Relaxed surfaces of SnSe (Cmc21)

Miller indices refer to the conventional cell with roughly a = 4.2 Å, b = 11.8 Å, c = 4.5 Å. A slab's termination, or an adsorbate's site, needn't be the most stable one. Unless it was free, the lattice is the bulk crystal's, which may come from another functional.

A (010) slab (6 Se and 6 Sn atoms), relaxed in r2SCAN:
12
Lattice="4.1768 0 0 0 4.5673 0 0 0 29.2038" pbc="T T F"
Sn 0 0.738 7.179
Se 2.088 3.456 7.436
Se 0 1.165 9.851
Sn 2.088 3.008 10.119
Sn 2.088 0.682 13.112
Se 0 3.419 13.398
Se 2.088 1.136 15.806
Sn 0 2.965 16.092
Sn 0 0.724 19.085
Se 2.088 3.449 19.353
Se 0 1.172 21.768
Sn 2.088 3.022 22.025
